Relaxed point defects in BaCuSF (P4/nmm)

Each is one defect in a periodic cell, named by the atoms that it adds and removes. Nearby atoms may have rearranged, and its site needn't be the most stable one. Unless it was free, the lattice is the bulk crystal's, which may come from another functional.

One F vacancy (Ba16Cu16F15S16, charge +1), relaxed in r2SCAN:
63
Lattice="-8.1843 -8.1843 0 8.1843 -8.1843 0 0 -8.1843 9.0708" pbc="T T T"
F -1.006 -15.342 0.042
F -1.036 -7.158 0.043
Ba 1.041 -11.27 1.605
Ba 5.099 -11.271 1.605
Ba -3.084 -11.231 1.606
Ba 1.036 -7.161 1.63
Ba 5.103 -7.162 1.632
Ba 1.042 -3.048 1.605
Ba 0.94 -15.345 1.774
Ba -2.984 -7.16 1.775
S -1.029 -17.398 3.235
S -1.027 -13.293 3.235
S 3.072 -13.325 3.216
S -5.113 -9.173 3.217
S -1.014 -9.211 3.236
S -1.016 -5.11 3.239
S -5.113 -13.278 3.257
S 3.071 -9.227 3.254
Cu -1.022 -19.435 4.539
Cu 1.028 -17.415 4.548
Cu -3.037 -13.296 4.499
Cu -1.022 -11.251 4.539
Cu 3.069 -11.309 4.513
Cu -5.115 -11.191 4.513
Cu -3.065 -9.226 4.547
Cu 0.999 -9.205 4.501
Cu 5.145 -9.207 4.5
Cu 3.063 -7.167 4.516
Cu 0.999 -5.119 4.501
Cu -1.081 -15.346 4.57
Cu 3.074 -15.335 4.569
Cu 1.027 -13.271 4.555
Cu 5.117 -13.275 4.555
Cu -0.967 -7.162 4.572
S 1.018 -19.429 5.828
S -3.098 -15.345 5.847
S 1.004 -15.345 5.811
S 5.139 -15.344 5.814
S 1.02 -11.259 5.831
S 5.125 -11.26 5.83
S -3.059 -11.242 5.828
S 1.053 -7.162 5.853
Ba -5.113 -17.475 7.289
Ba -5.111 -13.214 7.285
Ba 3.071 -17.378 7.433
Ba 3.071 -13.312 7.435
Ba -1 -21.502 7.461
Ba -1.039 -17.37 7.461
Ba -1.039 -13.318 7.46
Ba -0.998 -9.187 7.464
F 3.072 -19.454 9.025
F 3.071 -11.238 9.026
F 1.172 -21.628 9.065
F -3.063 -21.479 9.069
F -1.022 -19.436 9.068
F 1.022 -17.395 9.066
F 5.121 -17.395 9.067
F -7.011 -17.246 9.069
F -3.212 -17.245 9.068
F 3.07 -15.345 9.069
F -3.211 -13.446 9.066
F 1.022 -13.294 9.069
F -1.021 -11.253 9.068

One S vacancy (Ba16Cu16F16S15, charge +2), loosely relaxed in r2SCAN:
63
Lattice="-8.1843 -8.1843 0 8.1843 -8.1843 0 0 -8.1843 9.0708" pbc="T T T"
F -3.079 -13.269 0.01
F -5.082 -11.267 0.011
F -1.051 -11.241 0.011
F 3.102 -11.24 0.01
F -3.053 -9.238 0.006
F 5.106 -9.239 0.007
F -3.054 -5.086 0.008
F -1.051 -3.082 0.01
F -1.008 -15.347 0.092
F 1.025 -13.313 0.092
F -7.159 -9.196 0.09
F -5.124 -7.163 0.089
Ba 1.026 -11.186 1.546
Ba -2.999 -7.161 1.546
Ba 1.027 -7.166 1.52
Ba 5.049 -7.161 1.546
Ba 1.027 -3.135 1.543
Ba -3.068 -11.252 1.687
Ba 5.117 -11.253 1.687
Ba 1.026 -15.346 1.768
S -5.143 -13.327 3.181
S -0.995 -9.178 3.186
S 3.047 -9.179 3.186
S -0.989 -5.145 3.182
S -0.986 -17.352 3.402
S -0.985 -13.328 3.401
S 3.033 -13.331 3.405
S -5.148 -9.168 3.404
Cu 1.024 -17.864 4.35
Cu -1.489 -15.337 4.362
Cu 3.541 -15.339 4.365
Cu 1.023 -12.822 4.364
Cu -3.22 -13.324 4.536
Cu 5.271 -13.327 4.533
Cu -2.921 -9.183 4.537
Cu 1.028 -9.165 4.522
Cu 4.973 -9.184 4.542
Cu -0.991 -7.161 4.528
Cu 3.039 -7.16 4.532
Cu 1.028 -5.16 4.519
Cu -5.141 -11.412 4.555
Cu 7.193 -11.413 4.556
Cu -0.996 -11.09 4.563
Cu 3.047 -11.092 4.562
S -3.069 -11.255 5.791
S 5.122 -11.256 5.791
S 1.026 -7.161 5.836
S 1.026 -19.509 5.918
S -3.138 -15.343 5.926
S 5.19 -15.345 5.928
S 1.025 -11.177 5.926
Ba -1.078 -17.458 7.37
Ba 3.134 -17.456 7.37
Ba -1.08 -13.236 7.37
Ba 3.133 -13.236 7.371
Ba -0.99 -21.512 7.507
Ba -5.144 -17.368 7.505
Ba -5.143 -13.326 7.506
Ba -0.99 -9.18 7.505
F 1.026 -17.368 8.904
F -0.994 -15.347 8.903
F 3.044 -15.347 8.901
F 1.025 -13.329 8.904

One S vacancy (Ba16Cu16F16S15, charge +1, atomic moments summing to 0.3 μB), loosely relaxed in r2SCAN:
63
Lattice="-8.1843 -8.1843 0 8.1843 -8.1843 0 0 -8.1843 9.0708" pbc="T T T"
F -1.015 -15.344 0.046
F -3.075 -13.283 0.005
F 1.027 -13.303 0.044
F -5.099 -11.261 0.005
F -1.036 -11.243 0.002
F 3.086 -11.243 0.004
F -7.158 -9.202 0.043
F -3.057 -9.226 0.003
F 5.11 -9.224 0.004
F -5.118 -7.16 0.042
F -3.056 -5.095 0.004
F -1.036 -3.077 0.003
Ba 1.024 -11.22 1.591
Ba -3.035 -7.161 1.58
Ba 1.026 -7.162 1.573
Ba 5.085 -7.161 1.584
Ba 1.025 -3.098 1.592
Ba 1.025 -15.346 1.702
Ba -3.066 -11.252 1.663
Ba 5.118 -11.254 1.663
S -5.127 -13.313 3.204
S -1.005 -9.193 3.204
S 3.055 -9.192 3.203
S -1.006 -5.129 3.204
S -1.001 -17.373 3.329
S -1 -13.318 3.328
S 3.051 -13.32 3.328
S -5.133 -9.185 3.33
Cu 1.025 -17.622 4.435
Cu -1.264 -15.344 4.425
Cu 3.31 -15.343 4.43
Cu 1.027 -13.073 4.435
Cu -3.157 -13.333 4.531
Cu 5.209 -13.335 4.528
Cu 3.042 -11.154 4.549
Cu -2.974 -9.174 4.526
Cu 1.026 -9.183 4.535
Cu 5.025 -9.176 4.528
Cu -1.005 -7.161 4.526
Cu 3.052 -7.16 4.528
Cu 1.026 -5.141 4.528
Cu -5.141 -11.352 4.55
Cu 7.19 -11.351 4.551
Cu -0.993 -11.155 4.55
S -3.065 -11.255 5.802
S 5.118 -11.253 5.801
S 1.026 -7.16 5.832
S 1.026 -19.466 5.877
S -3.095 -15.347 5.885
S 5.146 -15.347 5.886
S 1.026 -11.227 5.877
Ba -1.046 -17.411 7.389
Ba 3.099 -17.414 7.387
Ba -1.044 -13.279 7.39
Ba 3.099 -13.276 7.389
Ba -1.007 -21.501 7.473
Ba -5.124 -17.376 7.472
Ba -5.123 -13.315 7.472
Ba -1.006 -9.19 7.472
F 1.027 -17.377 8.983
F -1.004 -15.344 8.987
F 3.058 -15.345 8.983
F 1.027 -13.311 8.988

One S vacancy (Ba16Cu16F16S15, charge -1, atomic moments summing to 0.5 μB), loosely relaxed in r2SCAN:
63
Lattice="-8.1843 -8.1843 0 8.1843 -8.1843 0 0 -8.1843 9.0708" pbc="T T T"
F -1.02 -15.344 0.004
F -3.057 -13.31 0.002
F 5.127 -9.197 0.002
Ba 1.023 -11.259 1.618
Ba 5.119 -11.259 1.614
Ba -3.066 -11.25 1.615
Ba -3.081 -7.162 1.638
Ba 1.024 -7.161 1.637
Ba 1.023 -3.066 1.623
Ba 1.021 -15.345 1.655
Ba 5.134 -7.161 1.664
S -1.034 -17.412 3.245
S -5.128 -13.296 3.218
S -1.037 -13.275 3.238
S 3.081 -13.304 3.247
S -1.016 -9.197 3.209
S 3.056 -9.208 3.219
S -1.017 -5.124 3.209
S -5.104 -9.2 3.252
Cu -3.076 -13.312 4.515
Cu 5.105 -13.322 4.518
Cu 3.08 -11.257 4.516
Cu 7.184 -11.285 4.505
Cu -5.101 -11.246 4.518
Cu -0.993 -11.222 4.508
Cu -3.073 -9.186 4.523
Cu 1.002 -9.238 4.521
Cu 5.106 -9.201 4.514
Cu 1.002 -5.084 4.523
Cu 1.021 -17.103 4.618
Cu -5.106 -15.342 4.564
Cu 1.012 -13.57 4.602
Cu -1.036 -7.162 4.56
Cu -0.665 -15.341 4.713
Cu 2.695 -15.335 4.719
S 1.032 -19.391 5.8
S -3.091 -15.347 5.8
S 5.154 -15.344 5.816
S -3.055 -11.251 5.813
S 1.035 -11.298 5.802
S 5.125 -11.257 5.814
S 1.028 -7.161 5.806
Ba -1.02 -21.482 7.42
Ba -5.111 -17.393 7.407
Ba -1.04 -17.39 7.384
Ba 3.106 -17.392 7.4
Ba -5.111 -13.298 7.406
Ba -1.039 -13.303 7.386
Ba 3.106 -13.299 7.402
Ba -1.02 -9.208 7.421
F 1.029 -17.372 9.026
F -1.009 -15.348 9.048
F -3.068 -13.313 9.05
F 1.029 -13.325 9.026
F 1.03 -21.492 9.058
F -1.017 -19.434 9.058
F 3.069 -19.444 9.062
F -7.155 -17.387 9.062
F -3.069 -17.384 9.051
F -5.121 -15.346 9.063
F 3.073 -15.346 9.067
F -1.016 -11.259 9.059
F 3.066 -11.248 9.065

One Ba vacancy (Ba15Cu16F16S16, charge -2), relaxed in r2SCAN:
63
Lattice="-8.1843 -8.1843 0 8.1843 -8.1843 0 0 -8.1843 9.0708" pbc="T T T"
F -3.063 -13.278 0.012
F -1.039 -11.254 0.012
F 3.091 -11.255 0.013
F -5.093 -11.248 0.013
F -3.068 -9.227 0.011
F 1.025 -9.245 0.039
F 5.119 -9.227 0.01
F -1.058 -7.159 0.041
F 3.108 -7.159 0.041
F -3.07 -5.094 0.014
F 1.025 -5.077 0.038
F -1.042 -3.063 0.011
Ba 1.025 -11.424 1.629
Ba -3.239 -7.161 1.625
Ba 1.025 -7.161 1.646
Ba 5.293 -7.162 1.624
Ba 1.023 -2.897 1.628
Ba -3.065 -11.252 1.652
Ba 5.118 -11.252 1.653
S -5.109 -13.294 3.207
S -1.026 -9.212 3.213
S 3.077 -9.211 3.21
S -1.026 -5.108 3.21
S -1.045 -17.418 3.305
S -1.042 -13.274 3.308
S 3.095 -13.273 3.303
S -5.088 -9.233 3.304
Cu 1.031 -17.245 4.471
Cu -5.036 -15.34 4.513
Cu -0.884 -15.347 4.508
Cu 2.936 -15.347 4.506
Cu 1.033 -13.444 4.49
Cu -3.095 -13.28 4.519
Cu 5.145 -13.279 4.521
Cu -7.156 -13.214 4.492
Cu -5.093 -11.28 4.546
Cu 7.143 -11.279 4.544
Cu -1.041 -11.227 4.549
Cu 3.089 -11.227 4.55
Cu 1.029 -9.28 4.487
Cu -3.037 -9.23 4.523
Cu 5.087 -9.23 4.52
Cu -1.097 -7.155 4.512
S 1.026 -7.157 5.72
S 1.027 -19.409 5.83
S -3.035 -15.346 5.824
S 5.086 -15.346 5.824
S 1.026 -11.279 5.831
S -3.067 -11.255 5.89
S 5.118 -11.253 5.889
S 1.027 -15.349 5.955
Ba -0.999 -21.508 7.441
Ba -5.132 -17.364 7.442
Ba -5.131 -13.325 7.443
Ba -0.999 -9.179 7.442
Ba -1.032 -17.398 7.462
Ba 3.084 -17.397 7.464
Ba -1.032 -13.292 7.464
Ba 3.084 -13.292 7.464
F 1.027 -21.393 8.92
F -5.023 -15.345 8.927
F 7.075 -15.346 8.921
F 1.027 -9.297 8.923

One Cu vacancy (Ba16Cu15F16S16, charge -1), loosely relaxed in r2SCAN:
63
Lattice="-8.1843 -8.1843 0 8.1843 -8.1843 0 0 -8.1843 9.0708" pbc="T T T"
F -0.973 -15.344 0.048
F 1.034 -13.315 0.038
F -7.15 -9.189 0.039
F -3.078 -9.191 0.036
F -5.117 -7.16 0.047
F -1.071 -7.161 0.048
F -3.078 -5.13 0.038
Ba -3.079 -11.265 1.62
Ba 1.035 -11.237 1.621
Ba 5.102 -11.237 1.62
Ba 1.026 -7.162 1.595
Ba 5.11 -7.166 1.596
Ba 1.032 -3.085 1.623
Ba -3.119 -7.161 1.743
Ba 1.072 -15.343 1.751
S -1.043 -17.395 3.228
S -5.115 -13.343 3.207
S -1.043 -13.292 3.227
S -1.001 -9.212 3.229
S 3.07 -9.161 3.207
S -1.001 -5.108 3.225
S 3.07 -13.182 3.26
S -5.114 -9.323 3.261
Cu 1.044 -17.367 4.52
Cu -3.079 -13.314 4.523
Cu 1.046 -13.322 4.526
Cu 5.105 -13.324 4.52
Cu -5.107 -11.343 4.514
Cu 7.157 -11.251 4.537
Cu -1.027 -11.25 4.536
Cu 3.061 -11.16 4.51
Cu -3.086 -9.189 4.527
Cu 1.038 -9.194 4.527
Cu 5.104 -9.195 4.528
Cu 3.069 -7.159 4.53
Cu 1.038 -5.132 4.524
Cu -1.12 -15.342 4.563
Cu -0.929 -7.155 4.56
S 1.019 -19.46 5.83
S 0.909 -15.348 5.805
S 5.228 -15.344 5.804
S -3.06 -11.276 5.837
S 1.017 -11.233 5.834
S 5.121 -11.234 5.834
S -3.117 -15.345 5.861
S 1.07 -7.162 5.86
Ba 3.071 -17.346 7.32
Ba 3.071 -13.345 7.315
Ba -1.007 -21.491 7.437
Ba -1.035 -17.378 7.439
Ba -1.035 -13.312 7.441
Ba -1.01 -9.2 7.44
Ba -5.11 -17.393 7.465
Ba -5.111 -13.298 7.467
F 3.068 -19.389 9.017
F 1.039 -17.382 9.023
F 5.101 -17.383 9.024
F 3.069 -15.345 9.015
F 1.041 -13.311 9.024
F 5.101 -13.312 9.024
F 3.069 -11.301 9.018
F -1.022 -19.437 9.066
F -1.022 -11.254 9.068

One interstitial F atom (Ba16Cu16F17S16, charge -1), relaxed in r2SCAN:
65
Lattice="-8.1843 -8.1843 0 8.1843 -8.1843 0 0 -8.1843 9.0708" pbc="T T T"
F -1.009 -15.336 0.033
F -1.005 -11.276 0.037
F -7.153 -9.194 0.033
F -3.089 -9.189 0.036
F 1.034 -9.237 0.04
F 5.091 -9.241 0.043
F -1.052 -7.15 0.04
F -1.056 -3.096 0.045
F 3.058 -13.317 1.206
Ba 1.119 -15.249 1.597
Ba 1.121 -11.367 1.606
Ba 5.001 -11.367 1.612
Ba -3.072 -11.258 1.608
Ba 1.011 -7.174 1.618
Ba 5.113 -7.17 1.614
Ba -3.182 -7.063 1.605
Ba 1.015 -3.072 1.612
S -1.028 -17.399 3.174
S -5.116 -13.303 3.186
S -1.053 -13.306 3.221
S -5.12 -9.238 3.217
S -1.031 -9.222 3.173
S 3.064 -9.183 3.227
S -0.999 -5.121 3.23
S 3.073 -13.297 3.956
Cu -1.047 -19.401 4.536
Cu 0.979 -17.395 4.509
Cu -1.021 -15.403 4.526
Cu -7.101 -13.309 4.541
Cu -3.119 -13.312 4.534
Cu -5.121 -11.308 4.549
Cu -1.027 -11.232 4.537
Cu -3.039 -9.222 4.514
Cu 0.971 -9.24 4.516
Cu 5.15 -9.232 4.515
Cu -1.048 -7.232 4.532
Cu 3.041 -15.563 4.566
Cu -5.119 -15.289 4.558
Cu 0.812 -13.346 4.552
Cu 5.326 -13.338 4.556
Cu 3.041 -11.041 4.569
S 1.019 -19.444 5.805
S -3.069 -15.355 5.808
S -3.078 -11.265 5.811
S 1.014 -7.174 5.803
S 0.946 -15.43 5.903
S 5.175 -15.435 5.898
S 0.939 -11.196 5.901
S 5.18 -11.189 5.895
Ba 3.063 -13.305 7.328
Ba -1.068 -21.49 7.392
Ba -5.121 -17.444 7.394
Ba 3.063 -17.361 7.403
Ba -0.986 -13.306 7.401
Ba -1.025 -17.4 7.507
Ba -5.124 -13.308 7.531
Ba -1.034 -9.224 7.507
F 0.878 -21.489 8.934
F 3.064 -19.311 8.941
F -5.12 -15.491 8.931
F -2.939 -13.305 8.936
F 3.062 -15.329 9.041
F 1.039 -13.309 9.04
F 5.09 -13.308 9.037
F 3.063 -11.282 9.04

One interstitial S atom (Ba16Cu16F16S17, charge -2), loosely relaxed in r2SCAN:
65
Lattice="-8.1843 -8.1843 0 8.1843 -8.1843 0 0 -8.1843 9.0708" pbc="T T T"
F -7.155 -9.154 0.01
F -1.106 -7.168 0.004
F 7.114 -7.128 0.018
F -2.999 -13.374 0.054
F -5.12 -11.111 0.12
F 3.123 -7.116 0.052
F -1.084 -2.947 0.115
F 1.013 -4.898 0.218
Ba -2.898 -11.265 1.449
Ba 1.041 -15.196 1.457
Ba 4.881 -11.332 1.5
Ba 1.018 -11.181 1.468
Ba 0.987 -7.122 1.524
Ba -3.127 -7.235 1.658
Ba 5.134 -7.244 1.76
Ba 0.939 -2.882 1.833
S -0.92 -13.161 3.144
S 6.57 -9.628 3.067
S -0.923 -9.223 3.099
S 2.885 -9.235 3.131
S -5.222 -13.451 3.232
S 3.008 -13.205 3.245
S -4.619 -9.586 3.205
S -1.13 -5.252 3.162
S 0.831 -16.454 4.02
Cu -4.462 -11.644 4.297
Cu 6.895 -11.44 4.448
Cu 0.904 -5.321 4.441
Cu 4.998 -13.307 4.537
Cu 2.967 -11.21 4.548
Cu 4.817 -9.301 4.483
Cu 0.975 -9.171 4.516
Cu -2.776 -9.15 4.522
Cu 3.015 -7.289 4.483
Cu -0.972 -7.233 4.498
Cu 1.883 -18.25 4.637
Cu 2.379 -14.906 4.573
Cu -0.966 -11.109 4.558
Cu -0.726 -14.974 4.729
Cu -2.631 -13.288 4.672
Cu 0.865 -12.952 4.692
S -3.034 -15.344 5.668
S 0.761 -19.71 5.751
S 5.156 -15.343 5.772
S 4.976 -11.276 5.897
S -2.914 -11.246 5.928
S 1.009 -7.227 5.879
S 1.012 -11.077 5.963
S 1.018 -14.789 6.49
Ba -0.947 -17.309 7.139
Ba -5.132 -13.281 7.22
Ba -1.093 -21.525 7.345
Ba 3.065 -17.207 7.307
Ba -5.096 -17.352 7.442
Ba -1.044 -9.15 7.502
Ba 3.093 -13.137 7.626
Ba -1.061 -13.16 7.677
F -0.953 -19.375 8.832
F 2.969 -19.371 8.786
F 1.022 -21.392 8.881
F -2.978 -17.364 8.932
F 1.012 -17.328 8.925
F 5.006 -17.358 9.005
F -5.097 -15.3 8.979
F -3.222 -13.387 9.042

One interstitial S atom (Ba16Cu16F16S17, charge -1, atomic moments summing to 0.7 μB), loosely relaxed in r2SCAN:
65
Lattice="-8.1843 -8.1843 0 8.1843 -8.1843 0 0 -8.1843 9.0708" pbc="T T T"
F -1.025 -15.304 0.035
F -7.129 -9.15 0.028
F 5.087 -9.196 0.02
F -3.002 -13.326 0.133
F -5.146 -11.152 0.132
F 3.177 -7.135 0.108
F 1.037 -4.968 0.148
F -1.065 -3.014 0.083
Ba 1.165 -15.107 1.348
Ba 4.891 -11.403 1.478
Ba 1.001 -11.163 1.506
Ba -2.993 -11.199 1.56
Ba -3.038 -7.187 1.596
Ba 1.034 -7.131 1.565
Ba 5.216 -7.236 1.802
Ba 0.923 -2.929 1.788
S -0.952 -9.186 3.12
S -0.939 -13.08 3.174
S 6.484 -9.821 3.214
S 2.891 -9.244 3.167
S -1.062 -5.281 3.173
S -5.123 -13.31 3.287
S 3.045 -13.338 3.271
S -4.783 -9.178 3.32
S 0.206 -16.531 3.681
Cu 2.362 -15.41 4.373
Cu -4.638 -11.339 4.376
Cu -2.867 -13.204 4.533
Cu 6.947 -11.597 4.541
Cu -0.93 -11.117 4.533
Cu 0.956 -9.174 4.53
Cu 2.991 -7.252 4.503
Cu -0.964 -7.229 4.532
Cu 0.946 -5.26 4.479
Cu 1.65 -17.946 4.614
Cu 5.03 -13.375 4.564
Cu 1.063 -13.121 4.596
Cu 3.013 -11.281 4.572
Cu 4.761 -9.253 4.554
Cu -2.796 -9.153 4.559
Cu -0.864 -14.853 4.709
S -3.021 -15.333 5.657
S 0.832 -19.598 5.769
S 5.244 -15.338 5.871
S 4.982 -11.318 5.931
S -2.934 -11.201 5.914
S 1.025 -11.148 5.906
S 1.04 -7.193 5.883
S 1.106 -14.978 6.245
Ba -0.979 -17.327 7.191
Ba -5.087 -13.262 7.199
Ba -1.09 -21.473 7.409
Ba -5.097 -17.396 7.435
Ba 3.132 -17.252 7.394
Ba -0.98 -13.196 7.543
Ba -1.006 -9.168 7.505
Ba 3.12 -13.216 7.608
F 1.051 -21.314 8.842
F 2.987 -19.396 8.839
F -1.019 -19.352 8.941
F 1.028 -17.325 8.942
F -5.003 -15.288 8.895
F -3.003 -17.363 8.967
F -1.018 -15.345 9.021
F -3.124 -13.374 8.95

One interstitial Ba atom (Ba17Cu16F16S16, charge +2), loosely relaxed in r2SCAN:
65
Lattice="-8.1843 -8.1843 0 8.1843 -8.1843 0 0 -8.1843 9.0708" pbc="T T T"
F -3.025 -13.285 0.026
F -1.048 -11.313 0.021
F 3.092 -11.31 0.024
F -5.096 -11.23 0.026
F 1.023 -9.32 0.046
F -3.112 -9.24 0.026
F 5.161 -9.242 0.019
F 3.171 -7.171 0.048
F -3.11 -5.102 0.031
F 1.023 -5.028 0.04
F -1.043 -3.043 0.025
F -1.122 -7.169 0.05
Ba 1.023 -15.35 1.207
Ba 1.02 -11.252 1.539
Ba -3.062 -7.174 1.544
Ba 1.029 -7.174 1.491
Ba 5.11 -7.176 1.536
Ba 1.02 -3.093 1.543
Ba -3.073 -11.252 1.615
Ba 5.121 -11.251 1.614
S -5.131 -13.328 3.212
S -1.011 -9.203 3.204
S 3.056 -9.199 3.194
S -1.008 -5.143 3.221
S -1.012 -17.383 3.305
S -1.001 -13.321 3.293
S 3.038 -13.32 3.291
S -5.133 -9.195 3.305
Cu 1.048 -18.248 4.274
Cu -1.893 -15.232 4.307
Cu 3.93 -15.201 4.315
Cu 1.028 -12.468 4.284
Ba 1.016 -15.38 4.437
Cu -3.168 -13.117 4.441
Cu 5.218 -13.093 4.436
Cu -5.016 -11.335 4.493
Cu 7.082 -11.317 4.507
Cu -1.116 -11.134 4.51
Cu 3.157 -11.117 4.509
Cu -2.998 -9.236 4.496
Cu 1.031 -9.174 4.492
Cu 5.036 -9.245 4.499
Cu -1.007 -7.166 4.523
Cu 3.071 -7.166 4.519
Cu 1.031 -5.139 4.502
S -3.061 -11.25 5.832
S 5.103 -11.247 5.835
S 1.03 -7.172 5.832
S 1.013 -19.574 5.98
S -3.199 -15.41 6.008
S 5.247 -15.421 6.001
S 1.023 -11.134 5.975
S 1.029 -15.359 7.08
Ba -1.064 -21.474 7.368
Ba -5.094 -17.43 7.398
Ba -5.074 -13.292 7.376
Ba -1.04 -9.254 7.388
Ba -1.078 -17.455 7.5
Ba 3.125 -17.451 7.498
Ba -1.085 -13.257 7.497
Ba 3.133 -13.264 7.496
F 1.021 -21.44 8.939
F -5.062 -15.352 8.963
F 7.114 -15.354 8.951
F 1.022 -9.272 8.973

One interstitial Ba atom (Ba17Cu16F16S16, charge +1, atomic moments summing to 0.5 μB), loosely relaxed in r2SCAN:
65
Lattice="-8.1843 -8.1843 0 8.1843 -8.1843 0 0 -8.1843 9.0708" pbc="T T T"
F -3.025 -13.31 0.031
F -5.099 -11.252 0.016
F -1.051 -11.323 0.001
F 3.084 -11.322 0.013
F 1.016 -9.344 0.041
F -3.114 -9.238 0.019
F 5.156 -9.237 0.012
F -3.116 -5.124 0.036
F 1.017 -5.034 0.027
F -1.05 -3.071 0.008
F -1.166 -7.181 0.068
F 3.204 -7.183 0.069
Ba 1.013 -15.364 1.212
Ba 1.013 -11.268 1.549
Ba 1.019 -7.191 1.458
Ba -3.074 -11.256 1.605
Ba 5.12 -11.246 1.602
Ba -3.096 -7.192 1.607
Ba 5.135 -7.192 1.602
Ba 1.017 -3.126 1.562
S -5.14 -13.383 3.216
S -5.134 -9.324 3.226
S -1.028 -9.2 3.195
S 3.052 -9.197 3.19
S -0.99 -5.197 3.216
S -1.008 -17.485 3.258
S -1.008 -13.264 3.268
S 3.061 -13.24 3.252
Cu 1.071 -18.21 4.303
Cu 1.039 -12.539 4.311
Ba 1.043 -15.405 4.448
Cu -3.19 -12.983 4.383
Cu 5.28 -12.92 4.365
Cu -1.831 -14.979 4.451
Cu 3.91 -14.892 4.463
Cu -5.067 -11.36 4.477
Cu 7.184 -11.339 4.48
Cu -1.101 -11.101 4.496
Cu 3.161 -11.096 4.488
Cu -3.111 -9.157 4.465
Cu 1.015 -9.16 4.501
Cu 5.12 -9.155 4.472
Cu -0.942 -7.203 4.513
Cu 3.013 -7.201 4.51
Cu 1.032 -5.212 4.527
S -3.058 -11.237 5.838
S 5.098 -11.223 5.843
S 1.026 -7.198 5.887
S 1.011 -19.61 5.969
S -3.218 -15.477 5.985
S 5.258 -15.5 5.98
S 1.019 -11.14 5.954
S 1.024 -15.362 7.089
Ba -1.067 -21.496 7.367
Ba -5.106 -17.449 7.408
Ba -5.078 -13.308 7.377
Ba -1.036 -9.269 7.399
Ba -1.07 -17.454 7.484
Ba 3.108 -17.462 7.489
Ba -1.082 -13.289 7.485
Ba 3.123 -13.282 7.492
F 1.016 -21.458 8.943
F -5.07 -15.363 8.976
F 7.107 -15.367 8.963
F 1.015 -9.291 8.99

One interstitial Cu atom (Ba16Cu17F16S16, charge +1), loosely relaxed in r2SCAN:
65
Lattice="-8.1843 -8.1843 0 8.1843 -8.1843 0 0 -8.1843 9.0708" pbc="T T T"
F -3.056 -13.288 0.013
F -5.106 -11.236 0.014
F 7.147 -7.166 0.019
F 1.019 -1.034 0.016
Ba 1.055 -15.31 1.54
Ba -3.019 -11.199 1.533
Ba 5.098 -11.264 1.609
Ba 1.055 -11.248 1.584
Ba 1.031 -7.156 1.589
Ba 5.059 -7.166 1.574
Ba -3.064 -7.134 1.589
Ba 1.02 -3.122 1.572
S -1.064 -17.426 3.223
S -0.987 -13.257 3.211
S 3.069 -13.297 3.21
S -5.082 -9.165 3.216
S -1.008 -9.193 3.168
S 3.062 -9.199 3.197
S -1.017 -5.121 3.194
S -5.104 -13.276 3.27
Cu -3.043 -12.915 4.358
Cu -4.703 -11.195 4.365
Cu 1.467 -18.16 4.464
Cu 0.181 -16.202 4.499
Cu 3.026 -15.312 4.511
Cu -1.775 -14.91 4.472
Cu 1.042 -13.344 4.496
Cu 5.133 -13.305 4.505
Cu 7.179 -11.295 4.503
Cu 3.063 -11.242 4.523
Cu -0.985 -11.135 4.52
Cu -2.951 -9.157 4.503
Cu 1.04 -9.221 4.506
Cu 5.066 -9.185 4.495
Cu 3.022 -7.167 4.528
Cu -1.031 -7.145 4.523
Cu 1.004 -5.158 4.507
S 5.116 -15.346 5.801
S 1.024 -11.255 5.801
S 5.111 -11.259 5.786
S 0.996 -7.189 5.813
S -3.001 -11.193 5.906
S 0.911 -19.581 5.971
S -3.208 -15.452 5.968
S 1.182 -15.188 6.051
Ba -1.046 -21.52 7.422
Ba -5.15 -17.418 7.42
Ba -1.033 -17.406 7.419
Ba 3.099 -17.396 7.437
Ba -5.122 -13.302 7.407
Ba -1.018 -13.269 7.436
Ba 3.124 -13.239 7.428
Ba -1.005 -9.193 7.437
F 1.018 -21.48 9.027
F -0.999 -19.446 9.027
F 3.082 -19.444 9.041
F -3.074 -17.366 9.024
F 1.03 -17.389 9.037
F -5.107 -15.352 9.029
F -1.019 -15.339 9.04
F 3.072 -15.327 9.023
F -3.072 -13.289 9.041
F 1.045 -13.3 9.025
F 5.127 -17.395 9.063
F -1.026 -11.243 9.067

F in place of one S atom (Ba16Cu16F17S15, charge +1), loosely relaxed in r2SCAN:
64
Lattice="-8.1843 -8.1843 0 8.1843 -8.1843 0 0 -8.1843 9.0708" pbc="T T T"
F 1.024 -13.311 0.05
F -7.161 -9.197 0.049
F -5.126 -7.163 0.05
F -1.011 -15.347 0.052
Ba -3.068 -11.255 1.596
Ba 5.11 -11.256 1.598
Ba 1.025 -11.211 1.553
Ba -3.032 -7.161 1.555
Ba 1.03 -7.164 1.581
Ba 5.069 -7.162 1.551
Ba 1.027 -3.113 1.557
Ba 1.025 -15.342 1.714
S -5.123 -13.308 3.193
S -1.012 -9.196 3.192
S 3.059 -9.197 3.191
S -1.013 -5.125 3.194
S -0.988 -17.354 3.356
S -0.987 -13.331 3.353
S 3.031 -13.33 3.359
S -5.151 -9.168 3.361
Cu 1.022 -17.858 4.332
Cu -1.496 -15.339 4.337
Cu 3.544 -15.338 4.34
Cu 1.021 -12.816 4.33
Cu -3.174 -13.281 4.527
Cu 5.225 -13.287 4.529
Cu -5.102 -11.372 4.548
Cu 7.142 -11.368 4.548
Cu -1.039 -11.132 4.548
Cu 3.082 -11.13 4.547
Cu -2.954 -9.217 4.531
Cu 1.026 -9.17 4.52
Cu 5.008 -9.225 4.526
Cu -0.997 -7.162 4.527
Cu 3.042 -7.162 4.526
Cu 1.025 -5.152 4.515
S -3.069 -11.252 5.832
S 5.114 -11.254 5.832
S 1.024 -7.161 5.825
S 1.023 -19.504 5.892
S -3.139 -15.344 5.903
S 5.186 -15.345 5.909
S 1.023 -11.181 5.899
F 1.011 -15.33 6.77
Ba -0.956 -17.33 7.345
Ba 3.008 -17.329 7.347
Ba -0.954 -13.367 7.343
Ba 3.005 -13.366 7.347
Ba -1.019 -21.489 7.478
Ba -5.117 -17.388 7.474
Ba -5.117 -13.307 7.477
Ba -1.021 -9.202 7.475
F -1.029 -19.398 9.035
F 3.076 -19.399 9.032
F -3.027 -17.398 9.032
F 1.025 -17.392 9.034
F 5.077 -17.402 9.034
F -1.02 -15.349 9.041
F 3.066 -15.349 9.035
F -3.026 -13.295 9.033
F 1.023 -13.302 9.041
F 5.076 -13.294 9.035
F -1.028 -11.293 9.037
F 3.075 -11.293 9.035
